Relaxed structures: P4mm PbTiO3(210) on R-3 Ba2BiSbO6(01-12)

2 cells of PbTiO3(210) on 2 of Ba2BiSbO6(01-12), with [1-20] along [2-201]; the film is strained by +3.4% and −2.0% in the plane and −0.1% along its normal. The learned potential PET-MAD placed the film on the substrate, for up to three pairs of terminations. DFT then relaxed up to 6 Å on each side of the interface, with the rest of the substrate held and the rest of the film rigid, and the same atoms of each slab alone.

The interface (20 Ba, 10 Bi, 126 O, 22 Pb, 10 Sb and 22 Ti atoms), relaxed in r2SCAN+rVV10:
210
Lattice="6.0145 6.0659 0 -6.0145 6.0659 0 0 0 56" pbc="T T F"
O -3.176 8.734 7.569
O 2.839 8.734 7.569
Ba -3.183 6.199 7.744
Ba 2.831 6.199 7.744
O -1.839 4.534 9.429
O 1.449 4.496 9.426
O 4.176 4.534 9.429
O 1.449 10.562 9.426
Sb 2.83 3.022 9.45
Bi -0.179 6.042 9.47
Bi 5.836 6.042 9.47
Sb 2.83 9.088 9.45
O 1.477 1.519 9.777
O -1.808 7.603 9.777
O 1.477 7.585 9.777
O 4.206 7.603 9.777
O -3.172 3.269 11.445
O 2.843 3.269 11.445
Ba -0.185 3.008 11.46
Ba -0.185 9.074 11.46
O -0.163 5.77 11.611
Ba -3.2 6.026 11.591
Ba 2.814 6.026 11.591
O -0.162 11.836 11.611
O 1.102 1.538 13.447
O 1.102 7.604 13.447
O -1.702 7.316 13.476
O 4.312 7.316 13.476
Bi 2.852 3.033 13.664
Sb -0.155 6.066 13.664
Sb 5.859 6.066 13.664
Bi 2.852 9.099 13.664
O -1.412 4.528 13.881
O -4.622 4.816 13.852
O 1.392 4.816 13.852
O -1.412 10.594 13.881
O -0.152 0.288 15.641
O -0.152 6.354 15.641
Ba -0.139 3.033 15.806
Ba -3.127 6.066 15.793
Ba 2.887 6.066 15.793
Ba -0.139 9.099 15.806
O -3.114 8.811 15.957
O 2.9 8.811 15.957
O 1.356 4.283 17.747
O -1.853 4.571 17.717
O 4.161 4.571 17.717
O 1.356 10.349 17.747
Sb 2.904 3.033 17.935
Bi -0.103 6.066 17.935
Bi 5.911 6.066 17.935
Sb 2.904 9.099 17.935
O -1.563 1.783 18.123
O -1.563 7.849 18.123
O -4.368 7.561 18.152
O 1.647 7.561 18.152
O -3.107 3.321 19.912
O 2.907 3.321 19.912
Ba -0.068 3.033 20.063
Ba -3.094 6.066 20.077
Ba 2.92 6.066 20.077
Ba -0.068 9.099 20.063
O -0.055 5.778 20.228
O -0.055 11.844 20.228
O 1.205 1.538 21.988
O -1.599 7.316 22.017
O 4.415 7.316 22.017
O 1.205 7.604 21.988
Bi 2.955 3.033 22.205
Sb -0.052 6.066 22.205
Sb 5.963 6.066 22.205
Bi 2.955 9.099 22.205
O -1.309 4.528 22.422
O -4.519 4.816 22.393
O 1.496 4.816 22.393
O -1.309 10.594 22.422
O -0.027 0.183 24.22
Ba -0.088 2.942 24.251
Ba -3.009 6.065 24.308
Ba 3.046 6.133 24.261
O -0.119 6.426 24.293
O -2.868 8.815 24.405
O 2.882 8.966 24.476
Ba -0.059 9.167 24.538
O 1.464 4.454 25.588
O -1.483 1.657 26.279
Sb 2.857 3.133 26.338
O -1.633 4.5 26.27
O 4.126 4.658 26.3
O -4.396 7.604 26.337
Bi 0.159 5.936 26.38
Bi -0.038 0.084 26.484
Sb -2.938 2.974 26.463
O -4.301 4.376 26.568
O 1.848 7.482 26.617
O -1.726 7.886 26.703
O 2.103 3.74 28.061
Ba -2.891 6.14 28.097
O -2.538 2.892 28.552
Ba 3.139 5.997 28.592
O -0.054 0.491 28.962
Pb 0.71 3.112 29.654
O 0.105 5.577 29.915
O 1.626 10.446 30.019
Ti 2.773 9.04 30.219
O -3.127 8.5 30.313
Ti 0.198 11.559 30.359
O 2.087 7.425 30.693
O -1.302 10.654 30.754
Pb -2.563 6.407 31.382
Ti 0.6 6.258 31.452
O -2.175 3.244 31.67
Ti 3.401 3.495 31.686
O 2.146 4.758 31.724
O -5.251 6.441 31.79
O -0.602 7.668 31.786
O -0.385 5.082 32.675
Pb 3.725 6.937 32.734
O -3.328 8.048 32.835
Pb 0.631 9.528 32.85
Ti -1.72 4.066 33.488
O -3.017 5.305 33.502
O 1.524 6.916 33.527
O -1.543 9.895 33.495
O -0.133 2.345 33.618
Ti -4.907 7.173 33.566
Pb 1.361 4.576 34.327
O 3.268 8.663 34.379
O 0.254 11.703 34.408
Pb -1.66 7.515 34.475
O -0.965 4.415 35.269
O 3.525 5.922 35.265
O -3.972 7.448 35.269
Ti 1.812 7.743 35.264
O 0.517 8.955 35.265
Ti -1.195 10.776 35.264
Pb -0.983 2.11 36.131
Pb -3.99 5.142 36.131
O 0.854 6.234 36.127
O -2.153 9.267 36.127
O 1.119 3.496 37.005
Ti -0.594 5.317 37.004
O -1.888 6.529 37.005
O 2.644 8.055 37.009
Ti -3.601 8.35 37.004
O -0.364 11.088 37.009
O -1.551 3.808 37.867
Pb 2.626 5.749 37.871
O -4.559 6.841 37.867
Pb -0.381 8.782 37.871
O 0.238 5.628 38.749
O 4.728 7.135 38.745
O -2.769 8.661 38.749
Ti 3.015 8.957 38.744
O 1.72 10.168 38.745
Ti 0.008 11.989 38.744
Pb 0.22 3.323 39.611
Pb -2.787 6.356 39.611
O 2.057 7.447 39.607
O -0.95 10.48 39.607
O -2.168 3.202 40.489
O 2.322 4.709 40.485
O -5.175 6.235 40.489
Ti 0.609 6.53 40.484
O -0.686 7.742 40.485
Ti -2.398 9.563 40.484
O -0.349 5.021 41.347
O -3.356 8.054 41.347
Pb 3.829 6.962 41.351
Pb 0.822 9.995 41.351
O -0.084 2.283 42.225
Ti -1.796 4.104 42.224
O -3.091 5.316 42.225
O 1.441 6.841 42.229
Ti -4.804 7.137 42.224
O -1.566 9.874 42.229
Pb 1.423 4.536 43.091
Pb -1.584 7.569 43.091
O 3.26 8.661 43.087
O 0.253 11.694 43.087
O 3.549 5.953 43.905
Ti 1.761 7.731 43.949
O 0.542 8.986 43.905
Ti -1.247 10.764 43.949
O -0.984 4.388 43.993
O -3.991 7.421 43.993
Pb -0.97 2.087 44.687
Pb -3.978 5.12 44.687
O 0.839 6.248 44.752
O -2.168 9.281 44.752
O 2.637 8.095 45.66
O -0.37 11.128 45.66
O 1.114 3.501 45.827
Ti -0.471 5.389 45.777
O -1.893 6.534 45.827
Ti -3.478 8.422 45.777
O -1.464 3.947 46.84
O -4.472 6.98 46.84
Pb 2.581 5.977 47.211
Pb -0.426 9.01 47.211
Ti 2.962 9.007 47.226
Ti -0.045 12.04 47.226
O -1.109 1.379 47.335
O -4.116 4.412 47.335
O 0.322 5.698 47.396
O -2.686 8.731 47.396
Pb 0.338 3.182 47.986
Pb -2.669 6.215 47.986
O 2.366 7.863 48.422
O -0.642 10.896 48.422

The strained slab of P4mm PbTiO3(210) alone (66 O, 22 Pb and 22 Ti atoms), relaxed in r2SCAN+rVV10:
110
Lattice="6.0145 6.0659 0 -6.0145 6.0659 0 0 0 32" pbc="T T F"
O -0.47 0.944 6.549
O 1.656 10.357 6.785
O 0.001 5.49 7.199
O -3.156 8.742 7.26
Ti 2.729 9.014 7.274
Ti 0.189 11.668 7.283
Pb 0.479 3.231 7.758
O 1.944 7.562 7.823
Pb -2.564 6.604 7.858
O -1.061 10.571 7.994
O -2.248 3.363 8.634
Ti 0.538 6.346 8.63
Ti 3.492 3.549 8.714
O -5.052 6.236 8.807
O -0.739 7.651 8.838
O 2.216 4.799 8.888
O -0.338 4.996 9.764
Pb 3.71 6.868 9.775
O -3.329 8.072 9.757
Pb 0.672 9.831 9.854
O -0.068 2.273 10.474
Ti -4.787 7.139 10.546
Ti -1.78 4.13 10.563
O -3.035 5.352 10.559
O 1.504 6.877 10.569
O -1.541 9.891 10.569
Pb 1.392 4.536 11.401
Pb -1.617 7.54 11.38
O 3.281 8.656 11.365
O 0.271 11.669 11.393
O -0.966 4.416 12.292
O 3.524 5.923 12.289
O -3.973 7.449 12.292
Ti 1.812 7.744 12.287
O 0.517 8.956 12.289
Ti -1.195 10.777 12.287
Pb -0.983 2.11 13.155
Pb -3.99 5.143 13.155
O 0.854 6.235 13.15
O -2.153 9.268 13.15
O 1.118 3.497 14.028
Ti -0.594 5.318 14.027
O -1.889 6.53 14.028
O 2.643 8.056 14.032
Ti -3.601 8.351 14.027
O -0.364 11.088 14.032
O -1.552 3.809 14.89
Pb 2.625 5.75 14.894
O -4.559 6.841 14.89
Pb -0.382 8.783 14.894
O 0.237 5.629 15.772
O 4.727 7.136 15.768
O -2.77 8.662 15.772
Ti 3.015 8.957 15.767
O 1.72 10.169 15.768
Ti 0.008 11.99 15.767
Pb 0.22 3.323 16.634
Pb -2.788 6.356 16.634
O 2.057 7.448 16.63
O -0.95 10.481 16.63
O -2.168 3.203 17.512
O 2.321 4.71 17.508
O -5.176 6.236 17.512
Ti 0.609 6.531 17.507
O -0.686 7.743 17.508
Ti -2.398 9.564 17.507
O -0.349 5.022 18.37
Pb 3.828 6.963 18.374
O -3.356 8.055 18.37
Pb 0.821 9.996 18.374
O -0.084 2.283 19.248
Ti -1.797 4.104 19.247
O -3.092 5.316 19.248
Ti -4.804 7.138 19.247
O 1.44 6.842 19.252
O -1.567 9.875 19.252
Pb 1.423 4.537 20.114
Pb -1.585 7.57 20.114
O 3.26 8.661 20.11
O 0.253 11.694 20.11
O 3.549 5.954 20.928
O 0.541 8.987 20.928
O -0.985 4.389 21.016
O -3.992 7.422 21.016
Ti 1.76 7.732 20.973
Ti -1.247 10.765 20.973
Pb -0.971 2.088 21.71
Pb -3.978 5.12 21.71
O 0.839 6.249 21.775
O -2.169 9.282 21.775
O 2.637 8.096 22.683
O -0.371 11.129 22.683
O 1.113 3.502 22.85
Ti -0.471 5.39 22.8
O -1.894 6.535 22.85
Ti -3.479 8.423 22.8
O -1.465 3.948 23.863
O -4.472 6.981 23.863
Pb 2.581 5.978 24.234
Pb -0.426 9.011 24.234
Ti 2.962 9.008 24.249
Ti -0.046 12.041 24.249
O -1.109 1.38 24.358
O -4.117 4.413 24.358
O 0.321 5.699 24.419
O -2.686 8.732 24.419
Pb 0.338 3.183 25.009
Pb -2.67 6.216 25.009
O 2.365 7.863 25.445
O -0.642 10.896 25.445

The interface (20 Ba, 10 Bi, 126 O, 22 Pb, 10 Sb and 22 Ti atoms), relaxed in r2SCAN+rVV10:
210
Lattice="6.0145 6.0659 0 -6.0145 6.0659 0 0 0 56" pbc="T T F"
O -2.992 8.901 7.544
O 3.022 8.901 7.544
Ba -0.361 2.922 7.724
Ba -0.361 8.988 7.724
Sb 2.796 3.008 9.436
O 1.27 4.339 9.357
Sb 2.796 9.074 9.436
O 1.27 10.405 9.357
O -1.718 4.401 9.497
O 4.297 4.401 9.497
Bi -0.201 6.025 9.45
Bi 5.813 6.025 9.45
O 1.352 1.627 9.694
O 1.352 7.693 9.694
O -1.719 7.723 9.8
O 4.296 7.723 9.8
O 2.744 3.295 11.424
O 2.744 9.361 11.424
Ba -3.217 6.058 11.463
Ba 2.797 6.058 11.463
Ba -0.191 3.034 11.562
O -0.128 5.795 11.592
Ba -0.191 9.1 11.562
O -0.128 11.861 11.592
O 1.102 1.538 13.428
O 1.102 7.604 13.428
O -1.702 7.316 13.457
O 4.312 7.316 13.457
Bi 2.852 3.033 13.645
Sb -0.155 6.066 13.645
Sb 5.859 6.066 13.645
Bi 2.852 9.099 13.645
O -4.622 4.816 13.833
O 1.392 4.816 13.833
O -1.412 4.528 13.862
O -1.412 10.594 13.862
O -0.152 0.288 15.622
O -0.152 6.354 15.622
Ba -0.139 3.033 15.787
Ba -3.127 6.066 15.773
Ba 2.887 6.066 15.773
Ba -0.139 9.099 15.787
O -3.114 8.811 15.938
O 2.9 8.811 15.938
O 1.356 4.283 17.727
O -1.853 4.571 17.698
O 4.161 4.571 17.698
O 1.356 10.349 17.727
Sb 2.904 3.033 17.915
Bi -0.103 6.066 17.915
Bi 5.911 6.066 17.915
Sb 2.904 9.099 17.915
O -1.563 1.783 18.104
O -4.368 7.561 18.132
O 1.647 7.561 18.132
O -1.563 7.849 18.104
O -3.107 3.321 19.893
O 2.907 3.321 19.893
Ba -0.068 3.033 20.044
Ba -0.068 9.099 20.044
Ba -3.094 6.066 20.057
Ba 2.92 6.066 20.057
O -0.055 5.778 20.209
O -0.055 11.844 20.209
O 1.205 1.538 21.969
O -1.599 7.316 21.998
O 4.415 7.316 21.998
O 1.205 7.604 21.969
Bi 2.955 3.033 22.186
Sb -0.052 6.066 22.186
Sb 5.963 6.066 22.186
Bi 2.955 9.099 22.186
O -1.309 4.528 22.403
O -4.519 4.816 22.374
O 1.496 4.816 22.374
O -1.309 10.594 22.403
O -0.066 0.227 24.218
Ba 0.005 2.99 24.277
Ba -3.092 6.116 24.323
O 0.04 6.35 24.251
Ba -0.019 9.137 24.279
Ba 3.011 6.052 24.413
O 2.958 8.821 24.363
O -3.144 8.895 24.444
O -1.576 4.518 25.865
O 1.508 10.483 26.093
O -1.627 10.41 26.238
Sb -2.995 3.116 26.304
Bi -0.075 6.072 26.345
O -1.483 1.828 26.438
Sb 2.959 2.992 26.443
O 1.513 4.359 26.366
O -1.583 7.711 26.387
O 1.631 7.752 26.448
Bi 5.968 6.09 26.503
O 1.521 1.651 26.57
Ba 0.106 8.96 28.133
O -2.764 3.614 28.191
Ba -0.207 3.291 28.281
O -2.933 8.998 28.602
O -0.351 11.295 28.846
O 0.929 1.401 29.919
Pb -3.166 4.779 30.039
O -0.657 5.79 30.089
Ti 2.28 2.587 30.206
Ti 5.676 6.143 30.327
O 1.921 8.773 30.307
O 1.337 4.008 30.798
O 4.161 6.989 30.82
Pb -0.387 8.031 31.251
O -1.513 3.667 31.568
Ti -0.231 4.94 31.603
Ti 2.778 7.998 31.674
O -2.842 8.183 31.732
O 0.152 11.223 31.771
O 1.52 6.706 31.986
Pb 2.947 4.669 32.742
O -1.089 6.362 32.726
O 1.964 9.403 32.825
Pb 0.009 1.636 32.944
O 0.74 4.496 33.521
O -0.72 9.107 33.464
Ti 0.544 10.386 33.497
O -3.831 6.12 33.603
Ti -2.56 7.309 33.568
O 3.793 7.617 33.561
O 2.557 2.779 34.388
Pb -2.387 3.893 34.374
O 5.566 5.828 34.412
Pb 0.677 6.914 34.428
O -0.206 2.484 35.283
Ti 1.089 3.696 35.282
O 2.801 5.517 35.283
Ti 4.096 6.729 35.282
O -1.688 7.024 35.286
O 1.319 10.057 35.286
O 0.131 5.205 36.145
Pb -4.713 6.297 36.149
O 3.138 8.238 36.145
Pb -1.706 9.33 36.149
O 1.92 3.385 37.026
O -2.612 4.911 37.023
Ti -1.317 6.123 37.022
O 4.928 6.418 37.026
O 0.396 7.944 37.023
Ti 1.691 9.155 37.022
Pb -1.104 2.657 37.889
Pb 1.903 5.69 37.889
O -2.275 7.632 37.885
O 0.733 10.665 37.885
O 0.997 1.271 38.763
Ti 2.292 2.483 38.761
O 4.004 4.304 38.763
Ti 5.299 5.516 38.761
O -0.485 5.811 38.766
O 2.522 8.844 38.766
O 1.334 3.992 39.624
Pb -3.51 5.084 39.629
O 4.341 7.025 39.624
Pb -0.503 8.117 39.629
O -1.409 3.698 40.503
Ti -0.114 4.909 40.502
O 1.599 6.731 40.503
Ti 2.893 7.942 40.502
O -2.891 8.238 40.506
O 0.116 11.271 40.506
Pb 0.099 1.444 41.369
Pb 3.106 4.477 41.369
O -1.072 6.418 41.364
O 1.936 9.451 41.364
O 0.718 4.598 42.246
O -3.815 6.124 42.242
Ti -2.519 7.336 42.241
O 3.725 7.631 42.246
O -0.807 9.157 42.242
Ti 0.488 10.369 42.241
O 2.537 2.779 43.104
Pb -2.307 3.871 43.108
O 5.544 5.812 43.104
Pb 0.7 6.904 43.108
O -0.181 2.454 43.922
O 2.826 5.487 43.922
Ti 1.037 3.709 43.967
Ti 4.045 6.742 43.967
O -1.707 7.051 44.011
O 1.3 10.084 44.011
Pb -4.701 6.32 44.705
Pb -1.694 9.353 44.705
O 0.116 5.191 44.77
O 3.123 8.224 44.77
O 1.914 3.345 45.677
O 4.921 6.378 45.677
O -2.617 4.905 45.844
Ti -1.194 6.051 45.795
O 0.391 7.938 45.844
Ti 1.813 9.084 45.795
O -2.188 7.492 46.858
O 0.82 10.525 46.858
Pb -1.149 2.43 47.228
Ti 2.239 2.433 47.243
Pb 1.858 5.463 47.228
Ti 5.246 5.466 47.243
O -0.401 5.741 47.413
O -4.839 7.027 47.353
O 2.606 8.774 47.413
O -1.832 10.06 47.353
Pb -3.392 5.224 48.003
Pb -0.385 8.257 48.003
O 1.643 3.577 48.439
O 4.65 6.61 48.439

The interface (20 Ba, 10 Bi, 126 O, 22 Pb, 10 Sb and 22 Ti atoms), relaxed in r2SCAN+rVV10:
210
Lattice="6.0145 6.0659 0 -6.0145 6.0659 0 0 0 56" pbc="T T F"
O -2.992 8.901 7.468
O 3.022 8.901 7.468
Ba -0.361 2.922 7.648
Ba -0.361 8.988 7.648
O 1.27 4.339 9.281
O 1.27 10.405 9.281
Sb 2.796 3.008 9.36
O -1.718 4.401 9.421
O 4.297 4.401 9.421
Bi -0.201 6.025 9.374
Bi 5.813 6.025 9.374
Sb 2.796 9.074 9.36
O 1.352 1.627 9.618
O 1.352 7.693 9.618
O -1.719 7.723 9.725
O 4.296 7.723 9.725
O 2.744 3.295 11.348
O 2.744 9.361 11.348
Ba -3.217 6.058 11.387
Ba 2.797 6.058 11.387
Ba -0.191 3.034 11.486
O -0.128 5.795 11.516
Ba -0.191 9.1 11.486
O -0.128 11.861 11.516
O 1.102 1.538 13.352
O -1.702 7.316 13.381
O 4.312 7.316 13.381
O 1.102 7.604 13.352
Bi 2.852 3.033 13.569
Sb -0.155 6.066 13.569
Sb 5.859 6.066 13.569
Bi 2.852 9.099 13.569
O -1.412 4.528 13.786
O -4.622 4.816 13.757
O 1.392 4.816 13.757
O -1.412 10.594 13.786
O -0.152 0.288 15.546
O -0.152 6.354 15.546
Ba -0.139 3.033 15.711
Ba -3.127 6.066 15.697
Ba 2.887 6.066 15.697
Ba -0.139 9.099 15.711
O -3.114 8.811 15.862
O 2.9 8.811 15.862
O -1.853 4.571 17.622
O 4.161 4.571 17.622
O 1.356 4.283 17.651
O 1.356 10.349 17.651
Sb 2.904 3.033 17.84
Bi -0.103 6.066 17.84
Bi 5.911 6.066 17.84
Sb 2.904 9.099 17.84
O -1.563 1.783 18.028
O -1.563 7.849 18.028
O -4.368 7.561 18.057
O 1.647 7.561 18.057
O -3.107 3.321 19.817
O 2.907 3.321 19.817
Ba -0.068 3.033 19.968
Ba -3.094 6.066 19.981
Ba 2.92 6.066 19.981
Ba -0.068 9.099 19.968
O -0.055 5.778 20.133
O -0.055 11.844 20.133
O 1.205 1.538 21.893
O -1.599 7.316 21.922
O 4.415 7.316 21.922
O 1.205 7.604 21.893
Bi 2.955 3.033 22.11
Sb -0.052 6.066 22.11
Sb 5.963 6.066 22.11
Bi 2.955 9.099 22.11
O -1.309 4.528 22.327
O -4.519 4.816 22.298
O 1.496 4.816 22.298
O -1.309 10.594 22.327
O -0.007 0.221 24.158
Ba -0.016 3.058 24.176
O -0.044 6.325 24.21
Ba -0.017 9.095 24.229
Ba -3.014 6.05 24.306
Ba 2.937 6.103 24.29
O -3.042 8.822 24.33
O 2.864 8.916 24.3
O -1.579 4.426 25.973
O 1.457 4.376 26.044
O 4.345 4.478 25.999
O -1.539 1.68 26.121
O 1.524 10.482 26.144
O 1.546 1.618 26.344
Sb 2.951 3.061 26.302
Bi 5.941 6.093 26.253
Sb 2.986 9.117 26.289
Bi -0.023 6.136 26.389
O 1.531 7.737 26.354
O -1.528 7.841 26.463
Ba -0.05 2.856 28
O -2.681 3.176 28.203
Ba -0.16 9.515 28.185
O 2.84 3.291 28.277
O 4.971 5.632 29.809
O 1.205 8.126 29.789
Pb -2.976 7.779 29.949
Pb 0.649 4.981 30.412
Pb 3.384 8.5 30.352
O 0.795 1.739 30.787
O -1.068 9.239 30.794
O -2.509 4.745 30.982
Ti 3.838 4.949 31.006
O 2.395 6.088 31.063
Ti 0.286 8.156 31.292
O 2.52 3.485 31.415
Pb -5.233 5.65 31.546
O -0.444 6.514 31.65
O -0.018 3.967 32.441
Ti 1.134 2.593 32.496
Ti -1.98 5.505 32.498
O -3.123 6.923 32.605
O 4.553 5.295 32.654
O 1.389 8.55 32.667
O 0.243 1.159 33.434
O -2.772 4.261 33.659
Pb 1.451 6.084 33.675
Pb -1.698 9.001 33.679
O 2.065 3.028 34.275
O -0.888 6.038 34.389
Ti 4.844 6.29 34.378
O 3.549 7.457 34.408
Ti 1.796 9.378 34.39
O 0.541 10.611 34.449
Pb -1.033 3.721 35.196
O 3.874 4.758 35.223
Pb -4.014 6.683 35.176
O 0.881 7.843 35.262
O -0.353 0.537 36.11
O -3.36 3.57 36.11
Ti 2.425 3.865 36.105
O 1.129 5.077 36.106
Ti -0.583 6.898 36.105
O -1.878 8.11 36.106
O 1.467 2.356 36.968
O -1.541 5.389 36.968
Pb 2.637 7.33 36.972
Pb -0.371 10.363 36.972
Ti 0.019 1.439 37.845
O -1.276 2.65 37.846
O 3.256 4.176 37.85
Ti -2.989 4.472 37.845
O -4.284 5.683 37.846
O 0.248 7.209 37.85
Pb 0.231 4.904 38.712
O 5.075 5.995 38.708
Pb -2.776 7.937 38.712
O 2.068 9.028 38.708
O 0.85 1.75 39.59
O -2.157 4.783 39.59
Ti 3.627 5.078 39.585
O 2.332 6.29 39.586
Ti 0.62 8.111 39.585
O -0.675 9.323 39.586
O 2.67 3.569 40.448
O -0.338 6.602 40.448
Pb -2.175 2.477 40.452
Pb -5.182 5.51 40.452
Ti 1.222 2.652 41.325
O -0.073 3.864 41.326
O 4.459 5.39 41.33
Ti -1.786 5.685 41.325
O -3.081 6.897 41.326
O 1.451 8.423 41.33
O 0.264 1.143 42.188
O -2.744 4.176 42.188
Pb 1.434 6.117 42.192
Pb -1.574 9.15 42.192
O 2.053 2.963 43.07
O -0.954 5.996 43.07
Ti 4.83 6.291 43.065
O 3.535 7.503 43.066
Ti 1.823 9.324 43.065
O 0.528 10.536 43.066
Pb -0.997 3.676 43.963
O 3.902 4.755 43.959
Pb -4.004 6.709 43.963
O 0.894 7.788 43.959
O -0.356 0.523 44.781
O -3.363 3.555 44.781
Ti 2.396 3.826 44.793
O 1.173 5.083 44.834
Ti -0.611 6.859 44.793
O -1.834 8.116 44.834
O 1.507 2.334 45.586
O -1.501 5.367 45.586
Pb 2.73 7.405 45.57
Pb -0.277 10.438 45.57
O -1.208 2.803 46.481
O -4.215 5.836 46.481
O 3.185 4.166 46.646
O 0.177 7.199 46.646
Ti 0.053 1.517 46.677
Ti -2.954 4.55 46.677
O 5.015 6.104 47.397
O 2.008 9.137 47.397
Pb 0.061 4.63 47.477
Pb -2.946 7.663 47.477
O 0.915 2.072 48.125
O -2.093 5.105 48.125
Ti 3.711 5.124 48.07
Ti 0.703 8.157 48.07
O 2.379 6.181 48.499
O -0.628 9.214 48.499

The strained slab of P4mm PbTiO3(210) alone (66 O, 22 Pb and 22 Ti atoms), relaxed in r2SCAN+rVV10:
110
Lattice="6.0145 6.0659 0 -6.0145 6.0659 0 0 0 32" pbc="T T F"
O 4.571 5.609 6.676
O 1.785 8.764 6.793
Pb 0.131 4.675 7.122
Pb -2.622 7.787 7.116
O 0.693 1.705 7.742
O -2.214 4.691 7.767
O 1.958 6.225 7.818
O -0.843 9.122 7.806
Ti 3.421 5.158 7.916
Ti 0.634 8.047 7.906
Pb 0.462 11.517 7.872
Pb -2.418 2.487 8.144
O 2.543 3.505 8.248
O -0.565 6.525 8.249
Ti 1.11 2.481 9.318
O -0.007 3.944 9.304
O -3.095 6.992 9.277
Ti -1.93 5.593 9.373
O 4.405 5.416 9.46
O 1.406 8.393 9.534
O -2.793 4.203 10.347
O 0.216 1.203 10.382
Pb -1.605 9.106 10.409
Pb 1.375 6 10.472
O 2.092 3.006 11.141
O -0.943 6.043 11.106
Ti 4.801 6.316 11.198
O 3.53 7.524 11.236
Ti 1.78 9.348 11.21
O 0.501 10.547 11.22
Pb -1.052 3.668 12.005
Pb -4.055 6.747 12.016
O 3.857 4.8 12.065
O 0.849 7.819 12.082
O -0.37 0.533 12.92
O -3.377 3.566 12.92
Ti 2.408 3.861 12.915
O 1.112 5.073 12.916
Ti -0.6 6.894 12.915
O -1.895 8.106 12.916
O 1.45 2.352 13.778
O -1.558 5.385 13.778
Pb 2.62 7.326 13.782
Pb -0.388 10.359 13.782
Ti 0.002 1.435 14.655
O -1.293 2.646 14.656
O 3.239 4.172 14.66
Ti -3.006 4.468 14.655
O -4.301 5.679 14.656
O 0.232 7.205 14.66
Pb 0.214 4.9 15.522
O 5.058 5.991 15.518
Pb -2.793 7.933 15.522
O 2.051 9.024 15.518
O 0.833 1.746 16.4
O -2.174 4.779 16.4
Ti 3.61 5.074 16.395
O 2.315 6.286 16.396
Ti 0.603 8.107 16.395
O -0.692 9.319 16.396
Pb -2.192 2.473 17.262
O 2.652 3.565 17.258
Pb -5.199 5.506 17.262
O -0.355 6.598 17.258
Ti 1.205 2.648 18.135
O -0.09 3.86 18.136
O 4.442 5.386 18.14
Ti -1.803 5.681 18.135
O -3.098 6.893 18.136
O 1.434 8.418 18.14
O 0.247 1.139 18.998
O -2.76 4.172 18.998
Pb 1.417 6.113 19.002
Pb -1.591 9.146 19.002
O 2.036 2.959 19.88
O -0.971 5.992 19.88
Ti 4.813 6.287 19.875
O 3.518 7.499 19.876
Ti 1.806 9.32 19.875
O 0.511 10.532 19.876
Pb -1.014 3.672 20.772
O 3.885 4.751 20.769
Pb -4.021 6.705 20.772
O 0.877 7.784 20.769
O -0.373 0.518 21.59
O -3.38 3.551 21.59
Ti 2.379 3.822 21.602
O 1.156 5.079 21.644
Ti -0.628 6.855 21.602
O -1.851 8.112 21.644
O 1.49 2.33 22.396
O -1.518 5.363 22.396
Pb 2.713 7.401 22.38
Pb -0.294 10.434 22.38
O -1.225 2.799 23.291
O -4.232 5.832 23.291
Ti 0.036 1.513 23.486
O 3.168 4.162 23.456
Ti -2.971 4.546 23.486
O 0.16 7.194 23.456
O 4.998 6.1 24.207
O 1.991 9.133 24.207
Pb 0.044 4.626 24.287
Pb -2.963 7.659 24.287
O 0.898 2.068 24.935
O -2.11 5.101 24.935
Ti 3.694 5.12 24.879
Ti 0.686 8.153 24.879
O 2.362 6.177 25.309
O -0.645 9.21 25.309
